Relaxed surfaces of Cu2HgGeTe4 (I-42m)

Miller indices refer to the conventional cell with roughly a = 6.2 Å, c = 12.2 Å. A slab's termination, or an adsorbate's site, needn't be the most stable one. Unless it was free, the lattice is the bulk crystal's, which may come from another functional.

A (001) slab with N added as an adsorbate (4 Cu, 2 Ge, 2 Hg, 1 N and 8 Te atoms), relaxed in RPBE with the first 11 atoms held:
17
Lattice="6.3422 0 0 0 6.3422 0 0 0 26.5323" pbc="T T F"
Cu 0 3.171 7.078
Te 1.869 1.599 7.252
Te 4.473 4.743 7.252
Hg 0 0 8.856
Ge 3.171 3.171 9.006
Te 4.691 1.67 10.654
Te 1.651 4.672 10.654
Cu 3.171 0 11.994
Cu 0 3.171 12.038
Te 1.52 1.501 13.378
Te 4.822 4.841 13.378
Hg 3.177 3.06 15.23
N 5.238 5.701 15.161
Ge 0.389 0.381 15.558
Cu 3.962 6.331 16.491
Te 5.33 2.063 17.083
Te 1.893 5.09 17.053

A (001) slab (4 Cu, 2 Ge, 2 Hg and 8 Te atoms), relaxed in RPBE with the first 11 atoms held:
16
Lattice="6.3422 0 0 0 6.3422 0 0 0 26.5323" pbc="T T F"
Cu 0 3.171 7.078
Te 1.869 1.599 7.252
Te 4.473 4.743 7.252
Hg 0 0 8.856
Ge 3.171 3.171 9.006
Te 4.691 1.67 10.654
Te 1.651 4.672 10.654
Cu 3.171 0 11.994
Cu 0 3.171 12.038
Te 1.52 1.501 13.378
Te 4.822 4.841 13.378
Ge 6.341 0.001 15.027
Hg 3.167 3.171 15.182
Te 5.04 1.571 16.783
Te 1.3 4.773 16.784
Cu 3.172 6.341 16.957

A (001) slab with O added as an adsorbate (4 Cu, 2 Ge, 2 Hg, 1 O and 8 Te atoms), relaxed in RPBE with the first 11 atoms held:
17
Lattice="6.3422 0 0 0 6.3422 0 0 0 26.5323" pbc="T T F"
Cu 0 3.171 7.078
Te 1.869 1.599 7.252
Te 4.473 4.743 7.252
Hg 0 0 8.856
Ge 3.171 3.171 9.006
Te 4.691 1.67 10.654
Te 1.651 4.672 10.654
Cu 3.171 0 11.994
Cu 0 3.171 12.038
Te 1.52 1.501 13.378
Te 4.822 4.841 13.378
Ge 6.315 6.33 14.988
Hg 3.383 3.014 15.236
O 0.644 4.824 15.75
Te 5.339 1.529 16.9
Cu 3.522 6.247 17.17
Te 1.877 4.453 17.309

A (001) slab with CO added as an adsorbate (1 C, 4 Cu, 2 Ge, 2 Hg, 1 O and 8 Te atoms), relaxed in RPBE with the first 11 atoms held:
18
Lattice="6.3422 0 0 0 6.3422 0 0 0 26.5323" pbc="T T F"
Cu 0 3.171 7.078
Te 1.869 1.599 7.252
Te 4.473 4.743 7.252
Hg 0 0 8.856
Ge 3.171 3.171 9.006
Te 4.691 1.67 10.654
Te 1.651 4.672 10.654
Cu 3.171 0 11.994
Cu 0 3.171 12.038
Te 1.52 1.501 13.378
Te 4.822 4.841 13.378
Ge 0.012 6.338 15.017
Hg 3.178 3.142 15.171
Te 4.939 1.473 16.752
Te 1.344 4.799 16.759
Cu 3.469 5.896 17.659
C 4.056 5.185 19.274
O 4.395 4.812 20.307

A (001) slab with Ge2Hg2Te8 beyond the crystal's formula (4 Cu, 4 Ge, 4 Hg and 16 Te atoms), relaxed in r2SCAN+rVV10:
28
Lattice="6.1526 0 0 0 12.3052 0 0 0 23.5071" pbc="T T F"
Te 1.629 11.207 7.027
Te 4.443 7.183 7.072
Te 5.254 2.084 7.247
Te 0.974 4.184 7.29
Hg 2.99 9.183 8.384
Ge 0.214 0.075 8.78
Ge 5.931 6.104 8.833
Hg 3.15 3.114 8.977
Te 4.705 10.835 10.178
Te 1.422 7.556 10.322
Te 1.548 1.478 10.543
Te 4.654 4.759 10.654
Cu 6.032 9.152 11.602
Cu 3.2 12.209 11.681
Cu 0.124 3.173 11.827
Cu 2.955 6.229 11.905
Te 1.578 10.623 12.853
Te 4.624 1.599 12.964
Te 4.499 7.825 13.185
Te 1.629 4.547 13.329
Hg 0.073 12.267 14.53
Ge 3.29 3.002 14.727
Ge 2.855 9.278 14.675
Hg 6.066 6.198 15.123
Te 4.05 11.197 16.217
Te 2.177 0.992 16.26
Te 1.367 8.198 16.435
Te 4.705 4.174 16.481

A (001) slab with Ge2Hg2Te6 beyond the crystal's formula (8 Cu, 6 Ge, 6 Hg and 22 Te atoms), relaxed in r2SCAN+rVV10:
42
Lattice="6.1526 0 0 0 12.3052 0 0 0 29.4612" pbc="T T F"
Te 4.474 0.939 7.063
Te 5.278 8.194 7.262
Te 1.036 10.231 7.271
Ge 0.411 6.021 8.562
Ge 6.018 12.14 8.791
Hg 3.694 2.743 8.946
Hg 3.19 9.08 9.057
Te 1.359 1.503 10.261
Te 4.68 4.924 10.272
Te 1.39 7.561 10.519
Te 4.613 10.899 10.609
Cu 6.032 3.149 11.596
Cu 2.895 0.13 11.757
Cu 3.042 6.148 11.832
Cu 6.098 9.227 11.826
Te 4.488 1.663 13.038
Te 1.571 4.474 13.03
Te 1.578 10.706 13.117
Te 4.502 7.751 13.153
Hg 6.033 0 14.731
Ge 3.03 3.065 14.706
Hg 0.066 6.153 14.731
Ge 3.03 9.241 14.756
Te 1.578 1.599 16.345
Te 4.502 4.554 16.308
Te 1.571 7.831 16.432
Te 4.488 10.642 16.423
Cu 6.098 3.079 17.635
Cu 3.042 6.158 17.629
Cu 2.895 12.175 17.704
Cu 6.032 9.157 17.865
Te 4.613 1.406 18.853
Te 1.39 4.744 18.942
Te 4.68 7.381 19.189
Te 1.359 10.803 19.2
Hg 3.19 3.225 20.404
Hg 3.694 9.563 20.515
Ge 6.018 0.165 20.67
Ge 0.411 6.284 20.9
Te 1.036 2.074 22.19
Te 5.278 4.111 22.2
Te 4.474 11.366 22.398

A (001) slab (4 Cu, 2 Ge, 2 Hg and 8 Te atoms), relaxed in r2SCAN+rVV10:
16
Lattice="6.1526 0 0 0 6.1526 0 0 0 26.1681" pbc="T T F"
Te 1.835 1.52 8.429
Cu 0 3.076 8.365
Te 4.317 4.633 8.429
Hg 0 0 10.005
Ge 3.076 3.076 10.145
Te 4.566 1.62 11.753
Te 1.586 4.533 11.753
Cu 3.076 0 13.044
Cu 0 3.076 13.124
Te 1.49 1.457 14.415
Te 4.663 4.696 14.415
Ge 0 0 16.023
Hg 3.076 3.076 16.163
Te 4.912 1.556 17.739
Te 1.241 4.596 17.739
Cu 3.076 0 17.803

A (001) slab with GeHgTe4 beyond the crystal's formula (6 Cu, 4 Ge, 4 Hg and 16 Te atoms), relaxed in r2SCAN+rVV10:
30
Lattice="6.1526 0 0 0 12.3052 0 0 0 26.1681" pbc="T T F"
Te 4.63 1.847 8.431
Cu 3.077 12.292 8.411
Te 1.778 4.625 8.461
Te 4.397 7.712 8.478
Te 1.517 10.437 8.45
Hg 0.019 6.167 9.964
Hg 6.13 12.286 9.974
Ge 3.085 3.165 10.101
Ge 3.068 9.137 10.128
Te 1.614 1.616 11.694
Te 4.525 10.674 11.741
Te 4.572 4.575 11.766
Te 1.587 7.743 11.812
Cu 0.02 3.073 13.059
Cu 3.096 6.156 13.109
Cu 6.132 9.233 13.114
Cu 3.056 12.301 13.054
Te 4.663 1.486 14.357
Te 1.496 4.654 14.402
Te 1.449 10.861 14.427
Te 4.69 7.613 14.474
Ge 6.144 0.092 16.04
Ge 0.009 6.064 16.067
Hg 3.095 3.062 16.204
Hg 3.054 9.248 16.194
Te 1.321 1.517 17.69
Te 4.854 4.604 17.707
Te 1.554 7.382 17.738
Te 4.593 11.097 17.718
Cu 0.001 9.242 17.758

A (001) slab with Cu2Te4 beyond the crystal's formula (10 Cu, 4 Ge, 4 Hg and 20 Te atoms), relaxed in r2SCAN+rVV10:
38
Lattice="6.1526 0 0 0 12.3052 0 0 0 28.829" pbc="T T F"
Te 1.057 0.938 7.118
Te 5.103 11.352 7.113
Cu 3.08 12.294 8.376
Cu 0.493 2.503 8.966
Cu 5.657 9.8 8.974
Te 1.736 4.517 9.721
Te 4.413 7.789 9.732
Te 4.439 1.635 9.812
Te 1.717 10.656 9.816
Hg 0.003 6.153 11.232
Hg 0.003 12.3 11.392
Ge 3.058 3.117 11.479
Ge 3.095 9.183 11.497
Te 1.597 1.626 13.09
Te 4.566 4.576 13.056
Te 1.583 7.722 13.068
Te 4.555 10.684 13.101
Cu 3.086 0.02 14.4
Cu 6.142 3.098 14.421
Cu 3.066 6.131 14.408
Cu 0.01 9.209 14.429
Te 4.673 7.603 15.739
Te 1.479 10.85 15.728
Te 4.659 1.507 15.761
Te 1.489 4.653 15.773
Ge 0.019 0.046 17.332
Ge 6.134 6.111 17.35
Hg 3.079 9.234 17.437
Hg 3.079 3.076 17.597
Te 1.363 7.594 19.017
Te 4.794 10.878 19.013
Te 1.336 1.44 19.097
Te 4.812 4.712 19.108
Cu 3.569 6.725 19.863
Cu 2.581 11.734 19.855
Cu 0.004 9.24 20.453
Te 4.133 8.291 21.711
Te 2.026 10.182 21.716

A (001) slab with Cu2Hg2Te4 beyond the crystal's formula (10 Cu, 4 Ge, 6 Hg and 20 Te atoms), relaxed in r2SCAN+rVV10:
40
Lattice="6.1526 0 0 0 12.3052 0 0 0 32.1221" pbc="T T F"
Hg 6.146 0.012 8.457
Te 1.911 1.837 8.644
Te 4.231 10.488 8.637
Cu 3.074 0.01 10.032
Cu 0.486 2.613 10.576
Cu 5.663 9.698 10.557
Te 1.472 4.807 11.309
Te 4.686 7.502 11.303
Te 1.505 10.867 11.544
Te 4.647 1.437 11.558
Ge 0.003 6.159 13.007
Hg 3.208 9.095 13.036
Hg 2.939 3.211 13.05
Ge 0 12.297 13.154
Te 4.708 4.714 14.693
Te 1.437 7.623 14.699
Te 1.479 1.465 14.759
Te 4.686 10.805 14.764
Cu 0.003 3.101 16.047
Cu 3.078 6.176 16.013
Cu 0.002 9.205 16.109
Cu 3.079 12.281 16.076
Te 4.555 1.611 17.363
Te 1.61 4.576 17.358
Te 4.513 7.758 17.423
Te 1.632 10.668 17.429
Ge 3.076 3.085 18.969
Hg 0.131 6.286 19.087
Ge 3.079 9.222 19.115
Hg 6.016 12.171 19.072
Te 1.571 1.639 20.564
Te 4.581 4.515 20.578
Te 1.61 7.879 20.819
Te 4.549 10.574 20.813
Cu 3.562 0.464 21.546
Cu 2.587 5.683 21.565
Cu 6.15 3.066 22.09
Te 4.987 1.24 23.478
Te 1.155 4.893 23.485
Hg 3.07 3.065 23.665

A (001) slab with H added as an adsorbate (4 Cu, 2 Ge, 1 H, 2 Hg and 8 Te atoms), relaxed in RPBE with the first 11 atoms held:
17
Lattice="6.3422 0 0 0 6.3422 0 0 0 26.5323" pbc="T T F"
Cu 0 3.171 7.078
Te 1.869 1.599 7.252
Te 4.473 4.743 7.252
Hg 0 0 8.856
Ge 3.171 3.171 9.006
Te 4.691 1.67 10.654
Te 1.651 4.672 10.654
Cu 3.171 0 11.994
Cu 0 3.171 12.038
Te 1.52 1.501 13.378
Te 4.822 4.841 13.378
H 3.856 3.876 14.401
Ge 6.335 6.302 15.263
Hg 2.636 2.589 15.825
Te 4.901 1.451 17.151
Te 1.165 4.625 17.181
Cu 3.081 6.153 17.261

A (001) slab with H added as an adsorbate (4 Cu, 2 Ge, 1 H, 2 Hg and 8 Te atoms), relaxed in RPBE with the first 11 atoms held:
17
Lattice="6.3422 0 0 0 6.3422 0 0 0 26.5323" pbc="T T F"
Cu 0 3.171 7.078
Te 1.869 1.599 7.252
Te 4.473 4.743 7.252
Hg 0 0 8.856
Ge 3.171 3.171 9.006
Te 4.691 1.67 10.654
Te 1.651 4.672 10.654
Cu 3.171 0 11.994
Cu 0 3.171 12.038
Te 1.52 1.501 13.378
Te 4.822 4.841 13.378
Hg 3.279 3.037 15.119
Ge 0.212 6.144 15.092
Te 5.197 1.501 16.718
Cu 3.623 6.046 17.296
Te 1.835 4.329 17.403
H 3.37 4.668 18.295

A (112) slab (6 Cu, 3 Ge, 3 Hg and 12 Te atoms), relaxed in r2SCAN+rVV10 with the first 8 atoms held:
24
Lattice="7.3741 0 0 0 8.7011 0 0 0 22.2569" pbc="T T F"
Ge 4.807 0 10.643
Cu 1.12 2.175 10.643
Hg 4.807 4.351 10.643
Cu 1.12 6.526 10.643
Te 2.268 0 11.327
Te 2.121 4.351 11.528
Te 6.137 2.051 11.614
Te 6.137 6.65 11.614
Ge 0.126 4.351 6.554
Hg 0.184 0 7.723
Cu 3.768 2.26 7.711
Cu 3.768 6.441 7.711
Te 5.078 4.351 7.761
Te 4.765 0 7.959
Te 1.327 2.448 8.084
Te 1.327 6.253 8.084
Cu 5.907 2.192 14.17
Ge 2.22 4.351 14.163
Cu 5.907 6.509 14.17
Hg 2.091 0 14.275
Te 7.08 4.351 14.947
Te 6.821 0 15.091
Te 3.527 2.311 15.15
Te 3.527 6.391 15.15

A (110) slab (6 Cu, 3 Ge, 3 Hg and 12 Te atoms), relaxed in r2SCAN+rVV10 with the first 8 atoms held:
24
Lattice="7.3741 0 0 -2.2407 7.0254 0 0 0 25.2604" pbc="T T F"
Ge 0 0 11.481
Te 2.54 0.685 11.481
Hg 2.567 3.513 11.481
Te 5.253 4.398 11.481
Te 6.045 0.971 13.532
Cu 3.687 0 13.656
Cu -1.12 3.513 13.656
Te 1.237 4.484 13.78
Ge 2.485 3.573 6.881
Te 2.853 0.913 7.059
Te 5.13 4.03 7.059
Hg -1.758 6.672 7.631
Te 1.312 4.43 9.158
Cu -1.089 3.535 9.289
Cu 1.434 6.989 9.289
Te 6.052 0.966 9.413
Te 2.552 0.877 15.763
Te 5.073 4.328 15.763
Ge 2.565 3.514 15.865
Hg 7.125 0.182 16.107
Cu -0.82 3.246 17.462
Cu 1.792 6.821 17.462
Te 1.357 4.397 17.969
Te 5.947 1.043 18.414

A (215) slab (12 Cu, 6 Ge, 6 Hg and 24 Te atoms), relaxed in r2SCAN+rVV10 with the first 19 atoms held:
48
Lattice="11.4055 0 0 -3.1082 10.9738 0 0 0 25.093" pbc="T T F"
Te 8.069 6.687 10.6
Ge 1.449 2.354 10.731
Te 10.43 3.374 10.76
Cu 0.724 9.801 11.182
Hg 3.108 6.274 11.632
Te -1.582 10.83 11.552
Te 0.495 7.338 11.814
Cu 5.492 2.746 12.082
Te 3.091 3.552 12.401
Ge 4.768 10.193 12.532
Te 5.451 0.239 12.561
Cu 7.151 6.666 12.982
Hg 9.535 3.139 13.433
Te 4.845 7.695 13.353
Te 6.922 4.203 13.615
Cu -2.595 10.586 13.883
Te 9.518 0.417 14.202
Ge -0.211 7.058 14.333
Te 8.77 8.078 14.362
Te -0.129 5.95 7.655
Te 1.951 2.486 8.179
Cu 2.11 4.989 8.262
Ge 6.677 5.567 8.504
Ge -0.816 8.266 8.553
Hg 4.473 1.485 8.744
Te 1.52 9.684 8.673
Te 4.094 6.332 8.959
Cu 3.778 8.765 9.114
Te 6.462 3.117 9.719
Cu 8.625 1.934 9.912
Te 5.427 10.438 9.897
Cu -0.906 5.978 10.104
Hg 7.968 9.382 10.123
Cu 2.271 3.377 14.833
Te -0.021 4.556 15.058
Hg 2.006 10.696 15.312
Te 1.579 1.087 15.695
Cu 3.857 7.431 15.754
Ge 6.168 3.846 16.119
Te 1.372 8.132 16.108
Te 3.791 4.886 16.271
Cu 8.684 0.395 16.619
Hg 7.261 7.505 16.705
Cu 9.822 3.768 16.845
Te 6.359 1.411 17.096
Te 5.108 8.953 17.421
Te 10.795 1.567 17.489
Te 7.852 4.965 17.77

A (323) slab (14 Cu, 7 Ge, 7 Hg and 28 Te atoms), relaxed in r2SCAN+rVV10 with the first 22 atoms held:
56
Lattice="11.4055 0 0 -4.5569 12.6052 0 0 0 25.1227" pbc="T T F"
Te 4.901 7.124 10.511
Hg 1.87 10.805 10.657
Te 0.976 8.133 10.893
Cu -2.173 12.156 11.049
Te -3.091 9.774 11.071
Ge 9.746 0.902 11.441
Te 4.484 10.988 11.722
Cu 5.703 2.252 11.833
Te 0.134 12.527 12.078
Hg 1.659 3.603 12.225
Te 0.765 0.931 12.461
Te 8.104 2.571 12.639
Cu 9.022 4.954 12.617
Ge 4.978 6.304 13.009
Te 4.273 3.786 13.29
Cu 0.935 7.655 13.401
Te -0.077 5.324 13.646
Hg -3.108 9.006 13.793
Te 7.403 6.333 14.029
Te 3.336 7.974 14.206
Cu 4.254 10.356 14.185
Ge 0.211 11.707 14.577
Te -1.939 8.907 7.372
Te 6.613 9.467 7.574
Ge 3.336 2.712 7.752
Cu -0.539 10.914 7.834
Te 1.944 11.079 7.848
Hg 6.809 12.116 8.192
Cu 7.166 0.757 8.513
Te 2.628 0.252 8.591
Te 9.572 1.522 8.844
Cu -0.687 3.728 9.212
Te 5.601 2.553 9.271
Te 1.747 4.174 9.405
Hg 6.565 5.07 9.634
Ge -1.477 8.109 9.872
Cu 2.55 6.428 10.023
Te 9.252 5.549 10.127
Cu 5.981 9.511 10.118
Te -0.462 9.158 14.854
Cu 0.783 0.421 14.996
Te 6.538 10.654 15.293
Hg 7.913 1.861 15.496
Te 2.602 11.697 15.617
Cu 4.004 3.077 15.75
Te 3.16 0.657 15.903
Ge -0.094 4.364 16.096
Te 10.641 1.881 16.405
Cu 7.301 5.883 16.576
Hg 3.627 6.606 16.629
Cu -1.795 8.049 16.66
Te 6.248 3.545 16.876
Ge 7.519 8.999 17.129
Te 2.277 4.316 17.247
Te -1.707 5.768 17.591
Te 5.826 7.35 18.146

A (111) slab (12 Cu, 6 Ge, 6 Hg and 24 Te atoms), relaxed in r2SCAN+rVV10 with the first 20 atoms held:
48
Lattice="8.7011 0 0 -4.3505 12.6779 0 0 0 26.0625" pbc="T T F"
Te -2.051 7.139 10.76
Te 2.051 7.139 10.76
Cu 2.175 2.05 11.216
Cu 6.526 2.05 11.216
Te 0 3.342 11.556
Te 4.351 3.257 11.789
Hg 0 11.185 12.238
Ge 4.351 11.185 12.238
Te 2.051 0.054 12.803
Te 6.65 0.054 12.803
Cu -2.175 7.642 13.26
Cu 2.175 7.642 13.26
Te 4.351 8.935 13.6
Te 0 8.849 13.833
Hg 0 4.1 14.281
Ge 4.351 4.1 14.281
Te 2.299 5.646 14.846
Te 6.402 5.646 14.846
Cu 2.175 0.557 15.303
Cu 6.526 0.557 15.303
Te 4.351 5.074 7.232
Ge 4.351 0.036 7.56
Te 0 5.05 7.634
Cu 2.23 3.917 7.753
Cu 6.471 3.917 7.753
Hg 0 0.348 8.699
Te 2.423 1.605 8.692
Te 6.278 1.605 8.692
Te 0 10.692 9.399
Cu -2.068 9.376 9.703
Cu 2.068 9.376 9.703
Te 4.351 10.393 9.681
Hg 4.351 5.532 9.954
Ge 0 5.608 10.15
Te 4.351 1.84 15.638
Te 0 1.796 15.911
Ge 0 9.751 16.309
Hg 4.351 9.617 16.458
Te -2.044 11.251 16.922
Te 2.044 11.251 16.922
Cu 2.186 6.359 17.306
Cu 6.515 6.359 17.306
Te 0 7.622 17.804
Hg 4.351 3.357 17.985
Te 4.351 7.396 18.14
Ge 0 2.804 18.346
Te 1.984 4.377 18.976
Te 6.717 4.377 18.976

A (321) slab (14 Cu, 7 Ge, 7 Hg and 28 Te atoms), relaxed in r2SCAN+rVV10 with the first 24 atoms held:
56
Lattice="7.3741 0 0 1.9147 18.0944 0 0 0 27.4642" pbc="T T F"
Cu 1.12 2.887 11.466
Te 7.167 12.78 11.676
Hg 4.481 13.639 11.888
Te 0.911 5.324 12.197
Cu 5.928 6.296 12.311
Te 4.454 16.384 12.568
Ge 1.915 17.048 12.733
Te 5.719 8.793 12.801
Cu 3.361 9.706 13.155
Te 7.493 1.504 13.365
Hg 4.807 2.364 13.577
Te 3.152 12.143 13.887
Cu 8.169 13.116 14
Te 4.78 5.109 14.257
Ge 2.241 5.773 14.422
Te 7.959 15.612 14.49
Cu 5.602 16.525 14.844
Te 2.36 8.324 15.054
Hg 7.048 9.183 15.267
Te 3.478 0.868 15.576
Cu 1.12 1.841 15.689
Te 7.021 11.928 15.947
Ge 4.481 12.593 16.111
Te 0.911 4.337 16.18
Te 3.617 2.998 7.16
Te 0.682 6.258 7.529
Cu 1.508 3.967 7.971
Cu 6.24 7.395 8.72
Te 5.862 9.871 8.742
Te 7.311 2.487 9.235
Ge 4.878 3.43 9.318
Te 3.317 13.308 9.362
Cu 3.722 10.888 9.587
Hg 1.992 6.723 9.886
Te 4.751 5.953 10.096
Cu 8.658 14.293 10.35
Te 8.18 16.762 10.398
Te 2.199 9.412 10.901
Ge 7.061 10.217 11.004
Te 3.5 2.031 11.113
Cu 6 17.707 11.133
Hg 2.323 16.451 16.534
Cu 5.906 5.252 16.565
Te 4.737 15.097 16.84
Te 5.867 7.703 17.328
Cu 3.426 8.557 17.384
Te 7.368 0.773 17.727
Te 3.031 11.116 17.782
Ge 4.701 1.126 17.983
Hg 2.775 5.052 18.187
Cu 7.866 11.278 18.202
Te 5.144 3.728 18.485
Te 2.373 7.466 19.441
Hg 5.067 10.79 19.441
Ge 7.088 7.617 19.781
Te 7.432 10.313 20.466

A (215) slab (12 Cu, 6 Ge, 6 Hg and 24 Te atoms), relaxed in r2SCAN+rVV10 with the first 19 atoms held:
48
Lattice="11.4055 0 0 -3.1082 10.9738 0 0 0 24.6428" pbc="T T F"
Ge 0 8.624 10.281
Te -2.424 9.644 10.31
Cu 2.384 5.097 10.731
Te 0.077 6.126 11.102
Hg 4.768 1.569 11.182
Te 2.154 2.634 11.364
Cu 4.043 9.016 11.632
Te 1.642 9.822 11.951
Ge 6.427 5.489 12.082
Te 4.003 6.509 12.111
Cu 8.811 1.962 12.532
Te 6.504 2.991 12.902
Hg 8.087 9.408 12.982
Te 5.473 10.473 13.165
Cu -0.935 5.881 13.433
Te 8.069 6.687 13.752
Ge 1.449 2.354 13.883
Te 10.43 3.374 13.911
Cu 0.724 9.801 14.333
Te 1.802 2.063 7.501
Te 0.464 8.931 7.728
Cu 3.652 0.483 7.899
Ge 8.287 0.662 7.991
Hg 2.884 7.564 8.173
Te 3.116 4.707 8.282
Te 5.822 1.631 8.531
Cu 5.466 4.082 8.674
Te 4.936 9.19 9.232
Te 7.163 5.678 9.503
Cu 7.177 8.166 9.502
Cu 0.849 1.202 9.676
Hg 9.623 4.407 9.936
Te 9.722 1.684 10.101
Te -1.566 10.807 14.679
Hg 3.165 6.111 14.827
Te 0.543 7.34 14.983
Cu 5.469 2.715 15.263
Te 3.023 3.442 15.648
Ge 4.644 10.105 15.649
Te 5.39 0.201 15.826
Cu 7.064 6.608 16.138
Hg 8.861 2.885 16.239
Te 4.754 7.65 16.548
Cu 8.261 10.206 16.482
Ge -1.196 6.122 16.579
Te 6.638 4.235 16.969
Te 9.33 0.346 17.344
Te 8.692 7.986 17.561

A (211) slab (8 Cu, 4 Ge, 4 Hg and 16 Te atoms), relaxed in r2SCAN+rVV10 with the first 14 atoms held:
32
Lattice="7.3741 0 0 -0.326 11.4009 0 0 0 25.9098" pbc="T T F"
Hg 2.241 6.494 10.737
Te 3.478 1.566 10.922
Cu 1.12 2.417 11.407
Te 2.214 9.108 11.816
Ge 7.048 9.741 12.078
Te 0.911 4.718 12.492
Cu 5.928 5.664 12.748
Te 0.119 0.769 13.08
Hg 4.807 1.587 13.418
Te 5.719 8.06 13.603
Cu 3.361 8.911 14.088
Te 4.78 4.201 14.497
Ge 2.241 4.834 14.758
Te 3.152 11.212 15.173
Te 3.658 3.134 7.148
Cu 1.576 3.987 8.135
Te 0.938 6.37 8.25
Te -0.036 2.363 9.137
Ge 4.883 3.224 9.364
Cu 6.364 7.322 9.369
Te 5.964 9.781 9.714
Te 4.884 5.645 10.473
Cu 3.784 10.591 10.583
Cu 1.07 0.684 15.454
Hg 0.133 8.513 15.702
Te 2.551 7.185 15.867
Te 0.746 3.167 16.213
Cu 5.566 3.19 16.636
Te -0.298 10.676 17.31
Ge 4.388 10.739 17.584
Hg 2.779 2.563 17.785
Te 5.129 1.873 18.713

A (305) slab (28 Cu, 14 Ge, 14 Hg and 56 Te atoms), relaxed in r2SCAN+rVV10:
112
Lattice="6.1526 0 0 0 47.1442 0 0 0 25.1385" pbc="T T F"
Te 1.905 44.575 7.221
Te 4.451 21.502 7.562
Te 4.527 17.301 7.794
Te 1.429 36.432 7.762
Ge 6 38.581 7.811
Te 1.684 40.47 7.781
Te 4.456 13.036 7.921
Te 4.821 8.982 8.047
Cu 0.533 42.655 8.144
Hg 0.089 46.297 8.052
Te 1.79 32.473 8.177
Cu 3.366 19.429 8.371
Te 4.766 4.331 8.629
Ge 3.355 15.228 8.607
Cu 3.504 10.929 8.85
Te 1.634 27.734 8.81
Cu 0.405 34.436 8.864
Hg 3.469 6.867 9.047
Hg 0.515 30.303 9.122
Te 4.18 0.264 9.295
Te 1.534 23.648 9.266
Ge 6.018 21.689 9.536
Te 4.596 42.681 9.479
Cu 3.221 2.671 9.564
Te 1.207 19.38 9.62
Ge 3.128 44.911 9.567
Cu 0.34 25.796 9.735
Cu 3.085 40.636 9.91
Cu 5.882 17.33 9.986
Hg 2.925 36.641 10.083
Te 4.776 38.771 10.178
Hg 6.042 12.937 10.327
Te 1.43 15.395 10.285
Cu 5.848 8.816 10.374
Te 1.522 10.672 10.368
Te 4.606 34.292 10.402
Cu 2.885 32.357 10.468
Te 1.265 6.784 10.79
Ge 6.066 4.524 10.885
Ge 3.066 28.079 10.943
Te 4.44 30.333 10.878
Te 1.295 2.287 11.038
Te 4.409 25.803 11.086
Cu 5.981 0.17 11.157
Cu 2.866 23.755 11.415
Te 1.463 45.389 11.575
Hg 3.005 19.669 11.739
Te 4.634 21.942 11.798
Hg 6.11 42.964 11.872
Te 1.624 40.735 12.002
Te 4.508 17.248 12.145
Cu 2.901 15.258 12.396
Cu 6.132 38.813 12.361
Te 4.411 8.855 12.523
Te 1.449 36.739 12.526
Ge 2.926 11.031 12.569
Te 4.411 13.207 12.615
Te 1.449 32.467 12.612
Ge 6.056 34.603 12.569
Cu 2.901 6.803 12.743
Cu 6.132 30.393 12.777
Te 4.508 4.814 12.993
Te 1.624 28.471 13.136
Te 4.634 0.12 13.341
Hg 6.11 26.242 13.266
Hg 3.005 2.393 13.399
Te 1.463 23.817 13.563
Cu 2.866 45.451 13.724
Cu 5.981 21.892 13.981
Te 1.295 19.775 14.1
Te 4.409 43.403 14.053
Ge 3.066 41.127 14.196
Te 1.265 15.278 14.349
Ge 6.066 17.538 14.253
Te 4.44 38.873 14.26
Te 4.606 34.913 14.737
Cu 2.885 36.849 14.671
Hg 6.042 9.125 14.811
Te 1.522 11.39 14.771
Cu 5.848 13.246 14.764
Te 1.43 6.667 14.854
Te 4.776 30.435 14.961
Hg 2.925 32.565 15.056
Cu 5.882 4.732 15.153
Cu 3.085 28.57 15.228
Cu 0.34 43.41 15.404
Te 1.207 2.681 15.519
Ge 6.018 0.373 15.602
Cu 3.221 19.39 15.575
Ge 3.128 24.295 15.571
Te 4.596 26.525 15.66
Te 4.18 21.798 15.844
Te 1.534 45.558 15.873
Hg 0.515 38.903 16.016
Hg 3.469 15.194 16.091
Cu 3.504 11.133 16.289
Cu 0.405 34.77 16.275
Te 1.634 41.472 16.329
Ge 3.355 6.834 16.531
Te 4.766 17.73 16.51
Cu 3.366 2.633 16.767
Cu 0.533 26.55 16.995
Te 1.79 36.733 16.961
Te 4.821 13.08 17.091
Hg 0.089 22.909 17.086
Te 4.456 9.026 17.217
Te 4.527 4.761 17.345
Ge 6 30.625 17.327
Te 1.684 28.736 17.358
Te 1.429 32.774 17.376
Te 4.451 0.559 17.576
Te 1.905 24.631 17.917

A (103) slab (16 Cu, 8 Ge, 8 Hg and 32 Te atoms), relaxed in r2SCAN+rVV10:
64
Lattice="6.1526 0 0 0 21.9657 0 0 0 27.6018" pbc="T T F"
Te 1.461 5.442 7.29
Te 3.911 15.565 7.944
Ge 1.132 3.046 8.195
Te 1.736 9.381 8.234
Te 4.676 20.019 8.277
Cu 0.327 7.327 8.514
Cu 3.43 17.869 8.732
Te 4.659 2.961 9.018
Hg 3.527 0.416 9.186
Hg 0.614 11.675 9.296
Cu 2.811 4.777 9.382
Te 1.684 14.261 9.388
Cu 5.749 15.827 9.669
Te 4.412 6.824 9.78
Te 1.24 17.789 10.015
Ge 3.116 9.034 10.427
Ge 6.068 19.961 10.492
Te 1.321 0.186 10.972
Te 4.484 11.25 11.004
Cu 5.99 2.302 11.123
Cu 2.89 13.269 11.397
Te 1.524 4.205 11.526
Te 4.632 15.105 11.836
Hg 6.131 6.542 11.996
Hg 2.988 17.395 12.216
Te 1.586 8.777 12.593
Te 4.575 19.702 12.655
Cu 2.923 21.646 12.915
Cu 6.026 10.669 12.964
Te 4.447 1.738 13.095
Te 1.397 12.693 13.355
Ge 3.055 3.889 13.645
Ge 6.132 14.835 13.957
Te 4.474 6.031 14.247
Te 1.371 16.986 14.507
Cu 2.95 8.055 14.638
Cu 6 19.044 14.686
Te 1.499 20.988 14.947
Te 4.663 9.947 15.009
Hg 6.064 1.329 15.386
Hg 3.055 12.182 15.606
Te 1.556 3.619 15.765
Te 4.6 14.519 16.076
Cu 5.966 5.456 16.205
Cu 2.913 16.422 16.479
Te 1.407 7.474 16.598
Te 4.397 18.538 16.63
Ge 2.991 20.728 17.11
Ge 0.04 9.69 17.174
Te 4.316 0.935 17.587
Te 1.335 11.9 17.822
Cu 2.673 2.897 17.933
Te 4.76 4.463 18.214
Cu 5.887 13.947 18.22
Hg 3.691 7.049 18.306
Hg 0.451 18.308 18.416
Te 1.583 15.763 18.584
Cu 0.354 0.855 18.869
Cu 3.403 11.397 19.088
Te 1.6 20.67 19.325
Te 4.812 9.343 19.368
Ge 4.208 15.678 19.407
Te 0.835 3.159 19.657
Te 4.537 13.282 20.312
